Relaxed surfaces of LaBa2O3C10 (P21/c)

Miller indices refer to the conventional cell with roughly a = 8.5 Å, b = 12.4 Å, c = 8.6 Å, beta = 90.3°. A slab's termination, or an adsorbate's site, needn't be the most stable one. Unless it was free, the lattice is the bulk crystal's, which may come from another functional.

A (120) slab (24 Ba, 120 C, 12 La and 36 O atoms), relaxed in r2SCAN with the first 78 atoms held:
192
Lattice="8.6242 0 0 0.3808 21.1294 0 0 0 30.8713" pbc="T T F"
O 3.696 16.844 12.213
O 7.819 16.678 12.289
La 5.764 15.949 12.791
C 2.8 12.207 12.931
C 4.24 12.204 12.932
C 7.112 12.206 12.929
C 8.552 12.204 12.932
Ba 1.459 15.811 12.913
C 0.453 1.591 12.967
C 1.893 1.59 12.969
C 4.765 1.591 12.967
C 6.205 1.589 12.968
Ba 7.927 19.114 12.986
La 3.622 18.976 13.107
O 1.566 18.247 13.609
O 5.689 18.081 13.685
O 7.818 7.409 13.763
C 2.609 2.375 13.933
C 4.051 2.365 13.941
O 3.317 7.286 13.898
C 4.955 12.927 13.945
C 6.396 12.937 13.937
C 6.921 2.325 13.972
C 8.362 2.335 13.964
C 0.642 12.895 13.966
C 2.084 12.885 13.973
La 1.262 6.585 14.439
Ba 5.581 6.428 14.532
Ba 3.413 9.665 14.743
Ba 7.725 9.703 14.796
C 1.894 3.119 14.933
C 7.112 13.675 14.94
C 0.453 3.089 14.956
C 4.764 3.082 14.96
C 6.205 3.054 14.982
C 2.799 13.608 14.987
C 4.24 13.64 14.966
C 8.553 13.646 14.961
O 3.63 19.335 15.326
O 1.253 8.588 15.459
O 7.942 19.439 15.469
O 5.565 8.692 15.601
C 2.609 3.844 15.946
C 6.397 14.419 15.94
C 4.05 3.815 15.968
C 6.92 3.779 15.995
C 8.362 3.809 15.972
C 0.642 14.381 15.967
C 2.084 14.352 15.988
C 4.955 14.387 15.962
Ba 1.47 18.324 16.132
Ba 5.782 18.362 16.185
Ba 3.234 0.47 16.395
La 7.553 0.312 16.489
C 4.764 4.533 16.987
C 6.206 4.523 16.995
C 0.452 4.563 16.963
C 1.894 4.573 16.956
C 2.799 15.09 16.99
C 4.24 15.101 16.983
C 7.112 15.143 16.955
C 8.553 15.132 16.962
O 5.879 20.741 17.03
O 3.506 9.946 17.243
O 1.377 20.618 17.165
O 7.629 9.78 17.319
La 5.574 9.051 17.821
Ba 1.269 8.914 17.942
C 2.609 5.309 17.96
C 4.049 5.306 17.961
C 6.921 5.308 17.959
C 8.361 5.306 17.961
Ba 7.736 12.216 18.015
C 0.644 15.823 17.996
C 2.084 15.821 17.998
C 4.956 15.823 17.996
C 6.396 15.82 17.997
La 3.431 12.078 18.137
Ba 7.786 5.349 7.488
O 1.485 4.377 7.843
O 5.454 4.404 7.85
La 3.466 5.347 7.751
C 3.072 18.895 8.245
C 4.349 18.892 8.248
C 7.384 18.895 8.247
C 8.661 18.892 8.25
C 0.712 7.959 8.532
C 2.032 7.979 8.514
C 5.006 7.977 8.519
C 6.325 7.957 8.535
O 3.426 13.764 8.67
O 8.082 13.765 8.697
C 0.846 19.683 9.091
C 2.263 19.674 9.097
C 5.158 19.677 9.095
C 6.575 19.688 9.086
C 4.235 8.949 9.221
C 2.802 8.955 9.215
Ba 5.751 13.015 9.183
C 7.112 8.886 9.276
C 8.551 8.889 9.273
La 1.449 13.128 9.358
Ba 3.594 16.138 9.619
Ba 7.918 16.123 9.662
O 3.449 4.862 9.953
O 7.804 4.938 9.981
C 2.992 20.471 10.033
C 4.429 20.474 10.031
C 7.304 20.513 9.999
C 8.741 20.508 10.003
C 0.642 9.789 10.124
C 2.082 9.819 10.096
C 4.956 9.805 10.109
C 6.395 9.777 10.136
Ba 1.302 3.728 10.292
Ba 5.636 3.765 10.308
O 1.458 15.044 10.499
O 5.739 15.163 10.603
C 1.889 0.126 10.989
C 4.771 0.132 10.984
C 0.458 0.154 10.968
C 6.201 0.163 10.96
C 2.804 10.647 11.022
C 4.236 10.639 11.029
C 8.547 10.622 11.044
C 7.115 10.612 11.054
La 7.756 6.705 11.414
Ba 3.46 6.876 11.379
C 6.926 0.906 11.942
C 8.358 0.902 11.945
C 2.614 0.862 11.975
C 4.045 0.866 11.971
O 5.759 5.881 12.005
C 0.647 11.429 11.971
C 2.08 11.436 11.966
C 4.959 11.427 11.975
C 6.391 11.421 11.98
O 1.156 5.9 12.177
O 5.484 11.211 18.741
O 1.39 11.381 18.694
O 7.65 0.777 18.835
C 4.769 6.057 18.932
C 6.202 6.06 18.929
O 3.059 0.775 19.025
C 0.456 6.013 18.967
C 1.891 6.007 18.972
C 2.804 16.587 18.96
C 4.238 16.581 18.967
C 7.114 16.566 18.979
C 8.549 16.576 18.97
Ba 5.729 20.792 19.499
La 1.434 20.997 19.495
C 2.613 6.818 19.913
C 8.359 6.831 19.902
C 4.049 6.865 19.874
C 6.923 6.871 19.868
C 0.644 17.364 19.931
C 2.085 17.376 19.921
C 4.955 17.342 19.954
C 6.396 17.33 19.964
O 3.458 12.768 20.358
O 7.728 12.844 20.457
C 4.773 7.776 20.712
C 6.199 7.778 20.71
C 0.462 7.703 20.775
C 1.885 7.695 20.783
C 4.237 18.129 20.914
C 7.116 18.108 20.93
C 8.545 18.145 20.891
C 2.807 18.165 20.876
Ba 3.187 2.568 21.031
Ba 7.501 2.604 21.059
O 1.006 1.429 21.179
O 5.366 1.45 21.197
Ba 1.278 11.698 21.255
Ba 5.59 11.674 21.297
C 7.003 8.686 21.448
C 2.677 8.643 21.48
C 3.969 8.681 21.454
C 8.296 8.654 21.469
La 7.738 14.719 21.633
C 0.706 18.985 21.733
C 2.02 18.992 21.729
Ba 3.441 14.847 21.777
C 5.018 18.898 21.832
C 6.337 18.891 21.837
O 1.104 14.076 22.299
O 5.767 14.07 22.331
La 5.348 0.43 23.203
O 3.362 1.377 23.311
O 7.325 1.405 23.326
Ba 1.027 0.377 23.448

A (120) slab (32 Ba, 160 C, 16 La and 48 O atoms), relaxed in r2SCAN with the first 87 atoms held:
256
Lattice="8.6242 0 0 0.3808 21.1294 0 0 0 35.9006" pbc="T T F"
Ba 3.413 9.665 14.743
Ba 7.725 9.703 14.796
C 1.894 3.119 14.933
C 7.112 13.675 14.94
C 0.453 3.089 14.956
C 4.764 3.082 14.96
C 6.205 3.054 14.982
C 2.799 13.608 14.987
C 4.24 13.64 14.966
C 8.553 13.646 14.961
O 3.63 19.335 15.326
O 1.253 8.588 15.459
O 7.942 19.439 15.469
O 5.565 8.692 15.601
C 2.609 3.844 15.946
C 6.397 14.419 15.94
C 4.05 3.815 15.968
C 6.92 3.779 15.995
C 8.362 3.809 15.972
C 0.642 14.381 15.967
C 2.084 14.352 15.988
C 4.955 14.387 15.962
Ba 1.47 18.324 16.132
Ba 5.782 18.362 16.185
Ba 3.234 0.47 16.395
La 7.553 0.312 16.489
C 4.764 4.533 16.987
C 6.206 4.523 16.995
C 0.452 4.563 16.963
C 1.894 4.573 16.956
C 2.799 15.09 16.99
C 4.24 15.101 16.983
C 7.112 15.143 16.955
C 8.553 15.132 16.962
O 5.879 20.741 17.03
O 3.506 9.946 17.243
O 1.377 20.618 17.165
O 7.629 9.78 17.319
La 5.574 9.051 17.821
Ba 1.269 8.914 17.942
C 2.609 5.309 17.96
C 4.049 5.306 17.961
C 6.921 5.308 17.959
C 8.361 5.306 17.961
Ba 7.736 12.216 18.015
C 0.644 15.823 17.996
C 2.084 15.821 17.998
C 4.956 15.823 17.996
C 6.396 15.82 17.997
La 3.431 12.078 18.137
O 1.376 11.349 18.638
O 5.499 11.183 18.714
O 7.628 0.512 18.792
O 3.126 0.388 18.927
C 0.452 5.997 18.995
C 1.893 5.987 19.002
C 4.765 6.029 18.974
C 6.206 6.039 18.967
C 2.799 16.606 18.962
C 4.241 16.597 18.97
C 7.111 16.557 19.001
C 8.553 16.567 18.994
La 1.452 20.817 19.468
Ba 5.771 20.659 19.562
Ba 3.223 2.767 19.772
Ba 7.535 2.806 19.825
C 2.608 6.711 20.017
C 4.05 6.742 19.995
C 8.363 6.748 19.99
C 6.921 6.778 19.97
C 0.643 17.321 19.985
C 4.955 17.314 19.99
C 6.396 17.285 20.011
C 2.085 17.351 19.962
O 3.44 12.437 20.356
O 1.063 1.691 20.488
O 7.752 12.541 20.498
O 5.375 1.795 20.631
C 0.452 7.483 20.996
C 1.893 7.454 21.017
C 4.765 7.49 20.991
C 6.206 7.521 20.97
C 4.241 18.047 20.997
C 7.111 18.01 21.025
C 8.552 18.041 21.001
C 2.8 18.076 20.975
Ba 1.28 11.426 21.161
Ba 7.797 5.374 7.394
O 1.498 4.387 7.716
O 5.464 4.415 7.731
La 3.478 5.365 7.667
O 3.391 13.504 8.322
O 8.063 13.493 8.349
C 3.07 18.821 8.343
C 4.354 18.818 8.345
C 7.382 18.823 8.34
C 8.666 18.816 8.346
C 2.031 7.979 8.541
C 5.006 7.976 8.547
C 0.708 7.957 8.565
C 6.328 7.954 8.57
Ba 5.721 12.758 8.853
La 1.423 12.885 9.048
C 2.802 8.969 9.229
C 4.235 8.962 9.237
Ba 3.566 15.916 9.229
C 0.846 19.623 9.18
C 2.265 19.616 9.187
C 5.158 19.619 9.183
C 6.577 19.63 9.174
C 7.112 8.906 9.291
C 8.549 8.909 9.287
Ba 7.887 15.896 9.252
O 3.458 4.78 9.848
O 7.818 4.839 9.858
Ba 1.316 3.635 10.133
C 0.641 9.814 10.133
C 2.082 9.838 10.108
C 4.954 9.824 10.123
C 6.395 9.801 10.147
O 1.433 14.843 10.133
C 2.993 20.426 10.111
C 4.43 20.428 10.109
C 7.305 20.46 10.081
C 8.743 20.456 10.085
Ba 5.645 3.684 10.166
O 5.705 14.918 10.218
C 0.459 0.117 11.038
C 6.202 0.122 11.034
C 2.802 10.674 11.029
C 4.236 10.669 11.034
C 8.547 10.656 11.046
C 1.89 0.098 11.054
C 4.771 0.102 11.051
C 7.114 10.651 11.052
La 7.772 6.63 11.26
Ba 3.47 6.799 11.274
O 7.758 16.507 11.838
O 3.715 16.676 11.83
O 5.78 5.799 11.903
C 2.613 0.87 12.012
C 4.048 0.871 12.011
C 6.925 0.886 11.999
C 8.36 0.886 11.999
C 0.646 11.462 11.974
C 2.079 11.466 11.97
C 4.959 11.47 11.968
C 6.391 11.469 11.97
O 1.162 5.817 12.081
La 5.74 15.704 12.375
Ba 1.432 15.604 12.525
C 2.805 12.225 12.946
C 4.233 12.24 12.934
C 7.118 12.248 12.928
C 8.545 12.229 12.943
Ba 7.91 18.829 12.912
C 0.459 1.627 12.982
C 1.89 1.637 12.976
C 4.771 1.631 12.98
C 6.201 1.62 12.987
La 3.633 18.691 13.05
O 7.848 7.411 13.562
O 5.654 17.759 13.648
O 1.585 17.944 13.587
O 3.309 7.273 13.779
C 2.612 2.403 13.936
C 4.048 2.391 13.945
C 4.958 12.951 13.941
C 6.392 12.962 13.933
C 6.924 2.345 13.98
C 8.36 2.354 13.972
C 0.646 12.905 13.974
C 2.08 12.894 13.981
La 1.241 6.552 14.294
Ba 5.617 6.378 14.384
Ba 5.595 11.488 21.196
Ba 3.386 14.752 21.649
La 7.769 14.546 21.73
C 2.615 8.171 22.02
C 4.045 8.182 22.013
C 6.927 8.241 21.973
C 8.357 8.227 21.981
C 4.96 18.738 22.019
C 6.391 18.726 22.029
C 0.648 18.771 21.995
C 2.08 18.781 21.987
O 5.684 13.868 22.123
O 7.408 3.261 22.316
O 3.348 3.44 22.266
O 1.18 13.653 22.341
La 5.37 2.498 22.891
Ba 1.084 2.378 23.003
C 0.458 8.884 23.031
C 1.889 8.866 23.046
C 4.771 8.874 23.041
C 6.202 8.89 23.029
C 2.804 19.518 22.975
C 4.237 19.511 22.979
C 7.116 19.503 22.984
C 8.549 19.511 22.98
Ba 7.549 5.568 23.43
La 3.255 5.464 23.569
C 0.647 20.294 23.927
C 2.082 20.292 23.929
C 4.96 20.318 23.905
C 6.394 20.318 23.904
O 1.219 4.691 24.033
C 2.613 9.585 24.043
C 4.048 9.581 24.048
C 6.925 9.583 24.046
C 8.36 9.59 24.039
O 5.289 4.512 24.061
O 7.837 14.802 24.078
O 3.239 14.792 24.253
Ba 5.528 13.642 24.641
La 1.242 13.843 24.705
C 2.422 0.014 24.832
C 3.86 0.049 24.799
C 8.17 0.022 24.823
C 6.733 0.053 24.794
C 0.454 10.319 25.045
C 1.896 10.328 25.039
C 4.766 10.296 25.067
C 6.207 10.287 25.073
C 4.583 0.983 25.611
C 6.011 0.986 25.608
C 0.271 0.919 25.671
C 1.696 0.911 25.68
O 3.278 6.002 25.796
O 7.541 6.05 25.891
C 2.62 11.067 26.033
C 4.049 11.037 26.064
C 6.926 11.011 26.082
C 8.354 11.043 26.05
C 3.784 1.91 26.34
C 6.809 1.919 26.329
Ba 3.381 16.476 26.344
C 2.484 1.874 26.367
C 8.111 1.893 26.35
O 1.195 15.341 26.432
O 5.549 15.322 26.437
Ba 7.676 16.504 26.362
Ba 1.09 4.88 26.626
Ba 5.41 4.846 26.666
C 1.832 11.828 26.946
C 0.517 11.818 26.953
C 4.826 11.761 27.025
C 6.15 11.75 27.033
La 7.55 7.904 27.113
Ba 3.258 8.04 27.269
O 0.916 7.241 27.761
O 5.585 7.226 27.799
La 5.533 14.284 28.439
O 3.551 15.262 28.573
O 7.508 15.287 28.583
Ba 1.213 14.255 28.699

A (010) slab (8 Ba, 40 C, 4 La and 12 O atoms), relaxed in r2SCAN with the first 24 atoms held:
64
Lattice="8.6242 0 0 0.1904 8.5365 0 0 0 27.0037" pbc="T T F"
C 6.921 4.239 11.634
C 2.609 4.302 11.632
C 4.051 4.29 11.633
C 8.362 4.251 11.634
O 0.996 0.066 12.543
O 5.498 0.245 12.507
La 7.553 1.13 12.482
Ba 3.234 1.313 12.5
C 6.205 4.233 12.879
C 0.453 4.277 12.879
C 1.894 4.315 12.878
C 4.764 4.269 12.879
C 6.92 4.222 14.125
C 2.609 4.303 14.124
C 4.05 4.268 14.125
C 8.362 4.26 14.125
Ba 5.581 7.224 14.504
La 1.262 7.407 14.521
O 3.317 8.291 14.497
O 7.818 8.47 14.461
C 4.764 4.247 15.371
C 6.206 4.234 15.372
C 0.452 4.285 15.37
C 1.894 4.297 15.37
Ba 7.573 1.31 7.764
O 1.274 0.355 7.887
O 5.241 0.371 7.913
La 3.251 1.319 8.004
C 0.528 4.049 8.01
C 1.82 4.018 8.011
C 4.837 4.029 8.012
C 6.128 4.065 8.01
C 2.615 4.176 9.171
C 4.042 4.177 9.171
C 6.927 4.192 9.168
C 8.355 4.187 9.168
Ba 1.293 7.618 10.021
O 3.236 0.451 10.103
Ba 5.592 7.659 10.052
O 7.582 0.403 10.261
C 0.456 4.234 10.402
C 1.889 4.246 10.403
C 4.769 4.24 10.403
C 6.202 4.228 10.402
C 2.613 4.309 16.601
C 4.045 4.296 16.601
C 6.926 4.29 16.601
C 8.359 4.303 16.602
O 1.233 8.133 16.743
O 5.579 8.085 16.901
Ba 3.223 0.878 16.952
Ba 7.522 0.919 16.982
C 0.46 4.349 17.836
C 1.887 4.345 17.836
C 4.773 4.359 17.833
C 6.2 4.36 17.833
C 2.687 4.471 18.994
C 3.977 4.507 18.992
C 6.994 4.518 18.993
C 8.287 4.487 18.994
La 5.564 7.217 18.999
O 3.574 8.166 19.091
O 7.541 8.182 19.117
Ba 1.241 7.226 19.239
